Relaxed structures from a DFT study of Bi on Cu's site at the extrinsic stacking fault on (111) in Cu (Fm-3m)

They can include metastable forms and reference structures, such as a clean host or a free molecule. Learned potentials proposed many of the starting structures, and made any amorphous part.

A guest at one site (BiCu155), relaxed in r2SCAN:
156
Lattice="7.5852 -4.3793 0 0 8.7586 0 0 0 26.8477" pbc="T T T"
Cu 5.057 -2.92 2.044
Cu 1.264 -0.73 2.043
Cu 3.793 -0.73 2.043
Cu 6.321 -0.73 2.044
Cu 0 1.46 2.043
Cu 2.528 1.46 2.041
Cu 5.057 1.46 2.043
Cu 1.264 3.649 2.043
Cu 3.793 3.649 2.043
Cu 6.321 3.65 2.044
Cu 0 5.839 2.044
Cu 2.528 5.839 2.044
Cu 6.322 -3.649 4.098
Cu 5.056 -1.459 4.098
Cu 7.584 -1.459 4.096
Cu 1.265 0.73 4.095
Cu 3.792 0.73 4.095
Cu 6.32 0.731 4.098
Cu 2.528 2.919 4.095
Cu 5.058 2.92 4.096
Cu 1.264 5.108 4.098
Cu 3.793 5.108 4.098
Cu 0.001 7.299 4.098
Cu 2.528 7.297 4.096
Cu 2.528 -0.002 6.147
Cu 1.263 2.19 6.147
Cu 3.794 2.19 6.147
Cu 6.317 -2.185 6.152
Cu 0.004 0.002 6.151
Cu 5.053 0.002 6.151
Cu 7.58 0.001 6.152
Cu 6.325 2.194 6.152
Cu 2.528 4.375 6.151
Cu 5.062 4.38 6.152
Cu 1.266 6.564 6.152
Cu 3.791 6.564 6.152
Cu 5.057 -2.92 8.212
Cu 7.571 -2.909 8.197
Cu 3.79 -0.748 8.197
Cu 6.311 -0.724 8.213
Cu 2.528 1.46 8.193
Cu 5.071 1.471 8.197
Cu 1.248 3.656 8.197
Cu 3.809 3.656 8.197
Cu 6.331 3.655 8.213
Cu 0 5.839 8.212
Cu 2.528 5.828 8.213
Cu 1.266 8.011 8.197
Cu 1.203 0.695 10.187
Cu 3.854 0.695 10.187
Cu 2.528 2.99 10.187
Cu 2.528 -1.46 10.285
Cu 5.074 -1.471 10.289
Cu 6.339 0.721 10.289
Cu 0 2.92 10.285
Cu 5.057 2.92 10.285
Cu 7.568 2.908 10.289
Cu 1.263 5.13 10.289
Cu 3.794 5.13 10.289
Cu 6.303 5.1 10.289
Cu 5.057 -2.92 12.387
Cu 7.471 -2.92 12.387
Cu 3.85 -0.829 12.387
Cu 6.321 -0.73 12.387
Bi 2.528 1.46 12.387
Cu 5.171 1.46 12.387
Cu 6.321 3.649 12.387
Cu 1.207 3.748 12.387
Cu 3.85 3.748 12.387
Cu 0 5.839 12.387
Cu 2.528 5.839 12.387
Cu 1.207 7.93 12.387
Cu 6.303 -2.181 14.484
Cu 0 0 14.488
Cu 5.057 0 14.488
Cu 7.568 0.011 14.484
Cu 6.339 2.199 14.484
Cu 2.528 4.38 14.488
Cu 5.074 4.391 14.484
Cu 1.263 6.548 14.484
Cu 3.794 6.548 14.484
Cu 2.528 -0.07 14.586
Cu 1.203 2.225 14.586
Cu 3.854 2.225 14.586
Cu 5.057 -2.92 16.561
Cu 7.571 -2.93 16.576
Cu 3.809 -0.737 16.576
Cu 6.331 -0.735 16.56
Cu 5.071 1.449 16.576
Cu 2.528 1.46 16.58
Cu 6.311 3.644 16.56
Cu 1.266 3.667 16.576
Cu 3.79 3.667 16.576
Cu 0 5.839 16.561
Cu 2.528 5.85 16.56
Cu 1.248 8.022 16.576
Cu 2.528 -1.456 18.622
Cu 5.062 -1.461 18.621
Cu 1.263 0.729 18.626
Cu 3.794 0.729 18.626
Cu 6.325 0.726 18.621
Cu 0.004 2.917 18.622
Cu 2.528 2.921 18.626
Cu 5.053 2.917 18.622
Cu 7.58 2.918 18.621
Cu 1.266 5.115 18.621
Cu 3.791 5.115 18.621
Cu 6.317 5.105 18.621
Cu 3.793 -2.188 20.675
Cu 6.322 -2.19 20.675
Cu 2.528 0.001 20.678
Cu 5.058 -0.001 20.677
Cu 1.265 2.189 20.678
Cu 3.792 2.189 20.678
Cu 6.32 2.189 20.675
Cu 0.001 4.379 20.675
Cu 2.528 4.381 20.677
Cu 5.056 4.379 20.675
Cu 7.584 4.379 20.677
Cu 1.264 6.57 20.675
Cu 5.057 -2.92 22.729
Cu 1.264 -0.73 22.73
Cu 3.793 -0.73 22.73
Cu 6.321 -0.73 22.729
Cu 0 1.46 22.73
Cu 2.528 1.46 22.732
Cu 5.057 1.46 22.73
Cu 1.264 3.65 22.73
Cu 3.793 3.65 22.73
Cu 6.321 3.649 22.729
Cu 0 5.839 22.729
Cu 2.528 5.839 22.729
Cu 6.321 -3.65 24.783
Cu 2.528 -1.46 24.784
Cu 5.057 -1.46 24.783
Cu 1.264 0.73 24.784
Cu 3.793 0.73 24.784
Cu 6.321 0.73 24.783
Cu -0.001 2.92 24.784
Cu 2.528 2.92 24.784
Cu 5.057 2.92 24.784
Cu 1.264 5.109 24.783
Cu 3.793 5.109 24.783
Cu 0 7.299 24.783
Cu 3.793 -2.19 26.837
Cu 6.321 -2.19 26.837
Cu -0.001 0 26.837
Cu 2.528 -0.001 26.836
Cu 5.057 0 26.837
Cu 1.264 2.19 26.836
Cu 3.793 2.19 26.836
Cu 6.321 2.19 26.837
Cu 0 4.379 26.837
Cu 2.528 4.38 26.837
Cu 5.057 4.379 26.837
Cu 1.264 6.569 26.837

A guest at one site (BiCu155), relaxed in r2SCAN:
156
Lattice="7.5852 -4.3793 0 0 8.7586 0 0 0 26.8477" pbc="T T T"
Cu 5.054 -2.918 2.035
Cu 7.584 -2.919 2.026
Cu 3.791 -0.729 2.03
Cu 6.318 -0.729 2.035
Cu 2.53 1.46 2.026
Cu 5.059 1.462 2.035
Cu 1.264 3.648 2.03
Cu 3.795 3.651 2.035
Cu 6.323 3.65 2.03
Cu 0 5.836 2.035
Cu 2.528 5.836 2.035
Cu 1.264 8.027 2.026
Cu 6.32 -3.646 4.081
Cu 5.046 -1.454 4.089
Cu 7.581 -1.461 4.081
Cu 1.264 0.73 4.069
Cu 3.794 0.734 4.081
Cu 6.321 0.73 4.099
Cu 2.532 2.919 4.081
Cu 5.067 2.925 4.089
Cu 1.264 5.097 4.089
Cu 3.793 5.109 4.099
Cu 0.003 7.296 4.081
Cu 2.526 7.296 4.081
Cu 6.295 -2.174 6.124
Cu 2.53 -0.001 6.12
Cu 1.264 2.192 6.12
Cu 3.819 2.205 6.124
Cu 7.583 4.378 6.12
Cu 1.264 6.538 6.124
Cu 5.048 0.01 6.157
Cu 7.58 -0.013 6.157
Cu 6.334 2.192 6.157
Cu 2.533 4.367 6.157
Cu 5.065 4.39 6.157
Cu 3.779 6.571 6.157
Cu 7.524 -2.884 8.114
Cu 2.59 1.495 8.114
Cu 1.264 7.958 8.114
Cu 5.036 -2.905 8.219
Cu 3.787 -0.727 8.223
Cu 6.298 -0.719 8.219
Cu 5.077 1.474 8.219
Cu 1.264 3.644 8.223
Cu 3.815 3.66 8.219
Cu 6.326 3.652 8.223
Cu 0.002 5.814 8.219
Cu 2.526 5.814 8.219
Cu 5.047 -1.454 10.32
Cu 7.517 -1.366 10.32
Bi 1.264 0.73 10.317
Cu 3.908 0.742 10.32
Cu 6.321 0.73 10.32
Cu 7.538 2.814 10.32
Cu 5.067 2.925 10.32
Cu 2.597 3.013 10.32
Cu 1.264 5.098 10.32
Cu 3.793 5.109 10.32
Cu 6.206 5.122 10.32
Cu 2.575 7.193 10.32
Cu 5.036 -2.906 12.42
Cu 3.788 -0.727 12.414
Cu 6.299 -0.719 12.42
Cu 5.077 1.474 12.42
Cu 1.264 3.644 12.414
Cu 3.815 3.66 12.42
Cu 6.325 3.652 12.414
Cu 0.002 5.814 12.42
Cu 2.527 5.814 12.42
Cu 7.524 -2.884 12.52
Cu 2.59 1.495 12.52
Cu 1.264 7.958 12.52
Cu 6.297 -2.176 14.517
Cu 2.53 -0.001 14.517
Cu 5.05 0.009 14.487
Cu 7.581 -0.01 14.487
Cu 1.264 2.192 14.517
Cu 3.817 2.204 14.517
Cu 6.332 2.191 14.487
Cu 2.533 4.369 14.487
Cu 5.064 4.388 14.487
Cu 7.583 4.378 14.517
Cu 1.264 6.541 14.517
Cu 3.781 6.57 14.487
Cu 7.582 -2.918 16.564
Cu 3.796 -0.732 16.558
Cu 6.319 -0.726 16.56
Cu 2.531 1.462 16.564
Cu 5.061 1.459 16.56
Cu 7.583 1.457 16.56
Cu 6.318 3.648 16.558
Cu 1.264 3.653 16.558
Cu 3.794 3.653 16.56
Cu 2.531 5.836 16.56
Cu 5.053 5.839 16.56
Cu 1.264 8.025 16.564
Cu 2.529 -1.46 18.613
Cu 5.057 -1.46 18.613
Cu 1.264 0.73 18.612
Cu 3.794 0.729 18.613
Cu 6.321 0.73 18.614
Cu 0 2.921 18.613
Cu 2.528 2.921 18.613
Cu 5.056 2.919 18.613
Cu 7.584 2.919 18.613
Cu 1.264 5.11 18.613
Cu 3.793 5.109 18.614
Cu 6.32 5.108 18.613
Cu 3.793 -2.19 20.667
Cu 6.321 -2.19 20.666
Cu 0 0 20.665
Cu 2.528 0 20.665
Cu 5.057 -0.001 20.667
Cu 1.264 2.19 20.665
Cu 3.793 2.19 20.666
Cu 6.32 2.19 20.667
Cu 0 4.38 20.667
Cu 2.528 4.38 20.667
Cu 5.057 4.379 20.667
Cu 1.264 6.569 20.666
Cu 5.057 -2.919 22.72
Cu 1.264 -0.73 22.719
Cu 3.792 -0.73 22.719
Cu 6.32 -0.73 22.72
Cu 0 1.46 22.719
Cu 2.529 1.46 22.719
Cu 5.057 1.46 22.72
Cu 1.264 3.649 22.719
Cu 3.793 3.649 22.72
Cu 6.322 3.65 22.719
Cu 0 5.839 22.72
Cu 2.528 5.839 22.72
Cu 6.321 -3.649 24.772
Cu 2.528 -1.46 24.772
Cu 5.056 -1.459 24.773
Cu 1.264 0.73 24.771
Cu 3.793 0.73 24.772
Cu 6.321 0.73 24.773
Cu -0.001 2.919 24.772
Cu 2.529 2.919 24.772
Cu 5.058 2.92 24.773
Cu 1.264 5.108 24.773
Cu 3.793 5.109 24.773
Cu 0 7.298 24.772
Cu 3.792 -2.19 26.827
Cu 6.319 -2.188 26.826
Cu 0 0 26.823
Cu 2.528 0 26.823
Cu 5.056 0.001 26.827
Cu 1.264 2.19 26.823
Cu 3.795 2.191 26.826
Cu 6.322 2.189 26.827
Cu -0.001 4.379 26.827
Cu 2.529 4.379 26.827
Cu 5.057 4.38 26.827
Cu 1.264 6.566 26.826

A guest at one site (BiCu155), relaxed in r2SCAN:
156
Lattice="7.5852 -4.3793 0 0 8.7586 0 0 0 26.8477" pbc="T T T"
Cu 5.057 -2.92 2.034
Cu 7.584 -2.915 2.017
Cu 3.79 -0.733 2.017
Cu 6.31 -0.723 2.025
Cu 2.528 1.46 2.005
Cu 5.058 1.464 2.017
Cu 1.26 3.649 2.017
Cu 3.797 3.649 2.017
Cu 6.332 3.656 2.025
Cu 0 5.839 2.034
Cu 2.528 5.826 2.025
Cu 1.267 8.026 2.017
Cu 6.329 -3.639 4.093
Cu 5.043 -1.458 4.093
Cu 7.558 -1.444 4.06
Cu 1.262 0.729 4.054
Cu 3.795 0.729 4.054
Cu 6.313 0.741 4.093
Cu 2.528 2.922 4.054
Cu 5.083 2.935 4.06
Cu 1.259 5.097 4.093
Cu 3.798 5.097 4.093
Cu 0.013 7.3 4.093
Cu 2.528 7.268 4.06
Cu 2.528 -0.072 6.049
Cu 1.202 2.226 6.049
Cu 3.855 2.226 6.049
Cu 6.301 -2.176 6.159
Cu 0.004 0.002 6.156
Cu 5.053 0.002 6.156
Cu 7.563 0.01 6.159
Cu 6.341 2.203 6.159
Cu 2.528 4.375 6.156
Cu 5.079 4.39 6.159
Cu 1.266 6.545 6.159
Cu 3.791 6.545 6.159
Cu 5.057 -2.92 8.252
Cu 7.47 -2.917 8.252
Cu 3.848 -0.831 8.252
Cu 6.318 -0.728 8.253
Bi 2.528 1.46 8.25
Cu 5.172 1.463 8.252
Cu 1.204 3.748 8.252
Cu 3.852 3.748 8.252
Cu 6.324 3.651 8.253
Cu 0 5.839 8.252
Cu 2.528 5.836 8.253
Cu 1.209 7.928 8.252
Cu 5.073 -1.471 10.352
Cu 7.584 -1.459 10.357
Cu 6.339 0.721 10.352
Cu 5.058 2.92 10.357
Cu 7.569 2.908 10.352
Cu 1.263 5.129 10.352
Cu 3.794 5.129 10.352
Cu 6.303 5.101 10.352
Cu 2.528 7.298 10.357
Cu 1.203 0.695 10.451
Cu 3.853 0.695 10.451
Cu 2.528 2.99 10.451
Cu 5.057 -2.92 12.427
Cu 7.571 -2.909 12.441
Cu 3.791 -0.747 12.441
Cu 6.311 -0.724 12.425
Cu 2.528 1.46 12.444
Cu 5.071 1.47 12.441
Cu 1.248 3.656 12.441
Cu 3.809 3.656 12.441
Cu 6.331 3.655 12.425
Cu 0 5.839 12.427
Cu 2.528 5.828 12.425
Cu 1.266 8.011 12.441
Cu 6.317 -2.185 14.491
Cu 0.004 0.002 14.491
Cu 2.528 -0.002 14.494
Cu 5.053 0.002 14.491
Cu 7.579 0.001 14.491
Cu 1.263 2.19 14.494
Cu 3.794 2.19 14.494
Cu 6.325 2.194 14.491
Cu 2.528 4.375 14.491
Cu 5.062 4.381 14.491
Cu 1.266 6.563 14.491
Cu 3.791 6.563 14.491
Cu 7.584 -2.919 16.549
Cu 3.792 -0.732 16.549
Cu 2.528 1.46 16.547
Cu 5.058 1.461 16.549
Cu 1.263 3.65 16.549
Cu 3.794 3.65 16.549
Cu 1.264 8.027 16.549
Cu 5.057 -2.92 16.551
Cu 6.319 -0.729 16.55
Cu 6.323 3.651 16.55
Cu 0 5.839 16.551
Cu 2.528 5.837 16.55
Cu 6.321 -3.649 18.603
Cu 5.057 -1.46 18.603
Cu 7.584 -1.459 18.601
Cu 1.264 0.73 18.6
Cu 3.792 0.73 18.6
Cu 6.321 0.73 18.603
Cu 2.528 2.919 18.6
Cu 5.058 2.92 18.601
Cu 1.264 5.109 18.603
Cu 3.792 5.109 18.603
Cu 0 7.299 18.603
Cu 2.528 7.298 18.601
Cu 3.792 -2.19 20.656
Cu 6.321 -2.189 20.656
Cu 0 0 20.655
Cu 2.528 -0.001 20.654
Cu 5.057 0 20.655
Cu 1.264 2.19 20.654
Cu 3.793 2.19 20.654
Cu 6.321 2.19 20.656
Cu -0.001 4.379 20.656
Cu 2.528 4.379 20.655
Cu 5.057 4.379 20.656
Cu 1.265 6.569 20.656
Cu 5.057 -2.92 22.708
Cu 1.265 -0.73 22.708
Cu 3.792 -0.73 22.708
Cu 6.32 -0.729 22.708
Cu 0 1.46 22.708
Cu 2.528 1.46 22.705
Cu 5.057 1.46 22.708
Cu 1.263 3.649 22.708
Cu 3.793 3.649 22.708
Cu 6.322 3.65 22.708
Cu 0 5.839 22.708
Cu 2.528 5.838 22.708
Cu 6.321 -3.649 24.762
Cu 5.056 -1.46 24.762
Cu 7.583 -1.459 24.762
Cu 1.265 0.73 24.759
Cu 3.792 0.73 24.759
Cu 6.321 0.731 24.762
Cu 2.528 2.919 24.759
Cu 5.059 2.921 24.762
Cu 1.264 5.109 24.762
Cu 3.793 5.109 24.762
Cu 0.001 7.299 24.762
Cu 2.528 7.297 24.762
Cu 6.318 -2.187 26.818
Cu 0.002 0.001 26.813
Cu 2.528 -0.002 26.809
Cu 5.055 0.001 26.813
Cu 7.582 0.001 26.818
Cu 1.263 2.19 26.809
Cu 3.794 2.19 26.809
Cu 6.324 2.192 26.818
Cu 2.528 4.377 26.813
Cu 5.06 4.381 26.818
Cu 1.265 6.565 26.818
Cu 3.792 6.565 26.818

A guest at one site (BiCu155), relaxed in r2SCAN:
156
Lattice="7.5852 -4.3793 0 0 8.7586 0 0 0 26.8477" pbc="T T T"
Cu 5.057 -2.92 2.059
Cu 7.47 -2.92 2.059
Cu 3.85 -0.83 2.059
Cu 6.321 -0.73 2.059
Bi 2.528 1.46 2.059
Cu 5.172 1.46 2.059
Cu 6.321 3.649 2.059
Cu 1.207 3.749 2.059
Cu 3.85 3.749 2.059
Cu 0 5.839 2.059
Cu 2.528 5.839 2.059
Cu 1.207 7.929 2.059
Cu 2.528 -1.456 4.156
Cu 5.078 -1.47 4.154
Cu 6.34 0.717 4.154
Cu 0.003 2.918 4.156
Cu 5.053 2.918 4.156
Cu 7.564 2.909 4.154
Cu 1.266 5.133 4.154
Cu 3.791 5.133 4.154
Cu 6.301 5.096 4.154
Cu 1.202 0.694 4.262
Cu 3.854 0.694 4.262
Cu 2.528 2.991 4.262
Cu 3.798 -2.178 6.219
Cu 6.329 -2.2 6.219
Cu 6.313 2.179 6.219
Cu 0.013 4.378 6.219
Cu 5.044 4.378 6.219
Cu 1.259 6.581 6.219
Cu 2.528 -0.002 6.257
Cu 5.083 -0.015 6.252
Cu 1.262 2.191 6.257
Cu 3.795 2.191 6.257
Cu 2.528 4.41 6.252
Cu 7.559 4.364 6.252
Cu 5.057 -2.92 8.277
Cu 7.584 -2.924 8.293
Cu 3.797 -0.729 8.293
Cu 6.332 -0.736 8.285
Cu 2.528 1.46 8.305
Cu 5.058 1.456 8.293
Cu 6.31 3.643 8.285
Cu 1.267 3.652 8.293
Cu 3.79 3.652 8.293
Cu 0 5.839 8.277
Cu 2.528 5.852 8.285
Cu 1.26 8.03 8.293
Cu 2.528 -1.458 10.349
Cu 5.06 -1.461 10.344
Cu 6.324 0.728 10.344
Cu 0.002 2.918 10.349
Cu 5.055 2.918 10.349
Cu 7.582 2.918 10.344
Cu 1.265 5.112 10.344
Cu 3.792 5.112 10.344
Cu 6.318 5.107 10.344
Cu 1.263 0.729 10.353
Cu 3.794 0.729 10.353
Cu 2.528 2.921 10.353
Cu 5.057 -2.92 12.403
Cu 7.584 -2.92 12.404
Cu 3.794 -0.731 12.404
Cu 6.321 -0.73 12.402
Cu 2.528 1.46 12.407
Cu 5.058 1.459 12.404
Cu 6.321 3.649 12.402
Cu 1.264 3.651 12.404
Cu 3.793 3.651 12.404
Cu 0 5.839 12.403
Cu 2.528 5.839 12.402
Cu 1.263 8.028 12.404
Cu 6.321 -2.189 14.46
Cu 0 0 14.46
Cu 2.528 -0.001 14.46
Cu 5.057 0 14.46
Cu 7.584 0 14.46
Cu 1.263 2.19 14.46
Cu 3.793 2.19 14.46
Cu 6.321 2.191 14.46
Cu 2.528 4.38 14.46
Cu 5.058 4.379 14.46
Cu 1.265 6.568 14.46
Cu 3.792 6.568 14.46
Cu 5.057 -2.92 16.517
Cu 1.264 -0.731 16.517
Cu 3.792 -0.731 16.517
Cu 6.321 -0.73 16.518
Cu -0.001 1.46 16.517
Cu 2.528 1.46 16.515
Cu 5.057 1.46 16.517
Cu 1.263 3.65 16.517
Cu 3.793 3.65 16.517
Cu 6.321 3.65 16.518
Cu 0 5.839 16.517
Cu 2.528 5.839 16.518
Cu 6.321 -3.649 18.57
Cu 5.056 -1.46 18.57
Cu 7.583 -1.459 18.569
Cu 1.265 0.73 18.566
Cu 3.792 0.73 18.566
Cu 6.321 0.731 18.57
Cu 2.528 2.919 18.566
Cu 5.059 2.921 18.569
Cu 1.264 5.109 18.57
Cu 3.793 5.109 18.57
Cu 0.001 7.299 18.57
Cu 2.528 7.297 18.569
Cu 6.318 -2.188 20.625
Cu 0.002 0.001 20.62
Cu 2.528 -0.001 20.616
Cu 5.055 0.001 20.62
Cu 7.582 0.001 20.625
Cu 1.263 2.19 20.616
Cu 3.794 2.19 20.616
Cu 6.324 2.192 20.625
Cu 2.528 4.377 20.62
Cu 5.06 4.381 20.625
Cu 1.265 6.566 20.625
Cu 3.792 6.566 20.625
Cu 5.057 -2.92 22.688
Cu 7.584 -2.916 22.671
Cu 3.79 -0.733 22.671
Cu 6.31 -0.723 22.679
Cu 2.528 1.46 22.659
Cu 5.058 1.464 22.671
Cu 1.26 3.649 22.671
Cu 3.797 3.649 22.671
Cu 6.332 3.656 22.679
Cu 0 5.839 22.688
Cu 2.528 5.826 22.679
Cu 1.267 8.026 22.671
Cu 6.329 -3.639 24.747
Cu 5.044 -1.458 24.747
Cu 7.559 -1.444 24.714
Cu 1.262 0.729 24.708
Cu 3.795 0.729 24.708
Cu 6.313 0.741 24.747
Cu 2.528 2.922 24.708
Cu 5.083 2.935 24.714
Cu 1.259 5.097 24.747
Cu 3.798 5.097 24.747
Cu 0.013 7.3 24.747
Cu 2.528 7.268 24.714
Cu 2.528 -0.071 26.703
Cu 1.202 2.225 26.703
Cu 3.854 2.225 26.703
Cu 6.301 -2.177 26.812
Cu 0.003 0.002 26.81
Cu 5.054 0.002 26.81
Cu 7.564 0.01 26.812
Cu 6.341 2.203 26.812
Cu 2.528 4.376 26.81
Cu 5.078 4.39 26.812
Cu 1.266 6.545 26.812
Cu 3.791 6.545 26.812

A guest at one site (BiCu155), relaxed in r2SCAN:
156
Lattice="7.5852 -4.3793 0 0 8.7586 0 0 0 26.8477" pbc="T T T"
Cu 5.06 -2.921 2.092
Cu 3.812 -0.743 2.09
Cu 6.323 -0.706 2.09
Cu 5.036 1.449 2.09
Cu 2.525 1.458 2.092
Cu 3.773 3.636 2.09
Cu 1.263 3.673 2.09
Cu 0 5.843 2.092
Cu 2.55 5.829 2.09
Cu 1.326 -0.766 2.199
Cu 0 1.531 2.199
Cu 6.259 3.614 2.199
Cu 6.319 -3.648 4.193
Cu 2.555 -1.475 4.188
Cu 5.07 -1.461 4.155
Cu 1.266 0.731 4.193
Cu 3.785 0.719 4.155
Cu 6.316 0.742 4.155
Cu 2.515 2.918 4.155
Cu 5.03 2.904 4.188
Cu 0 2.95 4.188
Cu 1.269 5.121 4.155
Cu 3.8 5.099 4.155
Cu 0 7.296 4.193
Cu 3.804 -2.196 6.222
Cu 6.324 -2.186 6.23
Cu 0 0 6.242
Cu 2.53 -0.004 6.23
Cu 5.057 0 6.213
Cu 1.261 2.193 6.23
Cu 3.781 2.183 6.222
Cu 6.317 2.191 6.23
Cu 0 4.392 6.222
Cu 2.528 4.379 6.213
Cu 5.055 4.375 6.23
Cu 1.268 6.57 6.23
Cu 5.059 -2.921 8.28
Cu 1.265 -0.731 8.284
Cu 3.795 -0.732 8.275
Cu 6.321 -0.726 8.275
Cu 0 1.461 8.284
Cu 2.526 1.459 8.28
Cu 5.054 1.458 8.275
Cu 3.79 3.647 8.275
Cu 6.32 3.649 8.284
Cu 1.264 3.653 8.275
Cu 0 5.842 8.28
Cu 2.532 5.838 8.275
Cu 6.321 -3.65 10.339
Cu 2.53 -1.461 10.336
Cu 5.058 -1.46 10.335
Cu 1.264 0.73 10.339
Cu 3.792 0.729 10.335
Cu 6.32 0.731 10.335
Cu 0 2.922 10.336
Cu 2.527 2.92 10.335
Cu 5.055 2.918 10.336
Cu 1.265 5.11 10.335
Cu 3.793 5.108 10.335
Cu 0 7.299 10.339
Cu 5.056 -2.919 12.392
Cu 1.265 -0.73 12.393
Cu 3.793 -0.73 12.392
Cu 6.321 -0.729 12.392
Cu 0 1.461 12.393
Cu 2.529 1.46 12.392
Cu 5.056 1.46 12.392
Cu 3.792 3.649 12.392
Cu 6.32 3.649 12.393
Cu 1.264 3.65 12.392
Cu 0 5.838 12.392
Cu 2.529 5.839 12.392
Cu 3.792 -2.189 14.449
Cu 6.32 -2.189 14.448
Cu 0 0 14.447
Cu 2.529 0.001 14.448
Cu 5.057 0 14.448
Cu 1.265 2.19 14.448
Cu 3.793 2.19 14.449
Cu 6.321 2.189 14.448
Cu 0 4.378 14.449
Cu 2.528 4.379 14.448
Cu 5.056 4.38 14.448
Cu 1.264 6.568 14.448
Cu 5.055 -2.918 16.506
Cu 1.264 -0.73 16.503
Cu 3.792 -0.729 16.507
Cu 6.32 -0.73 16.507
Cu 0 1.46 16.503
Cu 2.53 1.461 16.506
Cu 5.058 1.459 16.507
Cu 1.265 3.649 16.507
Cu 6.321 3.65 16.503
Cu 3.793 3.65 16.507
Cu 0 5.837 16.506
Cu 2.528 5.839 16.507
Cu 6.32 -3.649 18.552
Cu 2.526 -1.459 18.556
Cu 5.054 -1.459 18.561
Cu 1.265 0.731 18.552
Cu 3.795 0.732 18.561
Cu 6.322 0.726 18.561
Cu 0 2.917 18.556
Cu 2.532 2.921 18.561
Cu 5.059 2.921 18.556
Cu 1.264 5.106 18.561
Cu 3.79 5.111 18.561
Cu 0 7.297 18.552
Cu 3.781 -2.183 20.615
Cu 6.317 -2.191 20.607
Cu 0 0 20.595
Cu 2.53 0.004 20.607
Cu 5.057 0 20.624
Cu 1.268 2.189 20.607
Cu 3.804 2.196 20.615
Cu 6.324 2.187 20.607
Cu 0 4.366 20.615
Cu 2.528 4.379 20.624
Cu 5.056 4.383 20.607
Cu 1.261 6.566 20.607
Cu 5.03 -2.904 22.649
Cu 1.266 -0.731 22.644
Cu 0 1.462 22.644
Cu 2.555 1.475 22.649
Cu 6.319 3.648 22.644
Cu 0 5.808 22.649
Cu 3.785 -0.719 22.682
Cu 6.316 -0.742 22.682
Cu 5.07 1.461 22.682
Cu 1.27 3.637 22.682
Cu 3.8 3.66 22.682
Cu 2.515 5.841 22.682
Cu 6.259 -3.614 24.639
Cu 1.326 0.766 24.639
Cu 0 7.227 24.639
Cu 2.525 -1.458 24.745
Cu 5.036 -1.449 24.747
Cu 3.812 0.743 24.747
Cu 6.323 0.706 24.747
Cu 0 2.916 24.745
Cu 2.55 2.93 24.747
Cu 5.06 2.921 24.745
Cu 1.263 5.086 24.747
Cu 3.773 5.122 24.747
Cu 3.793 -2.19 26.843
Cu 6.263 -2.09 26.842
Bi 0 0 26.842
Cu 2.644 0 26.842
Cu 5.057 0 26.843
Cu 6.263 2.09 26.842
Cu 3.793 2.19 26.843
Cu 1.322 2.289 26.842
Cu 0 4.379 26.843
Cu 2.528 4.379 26.843
Cu 4.941 4.379 26.842
Cu 1.322 6.469 26.842
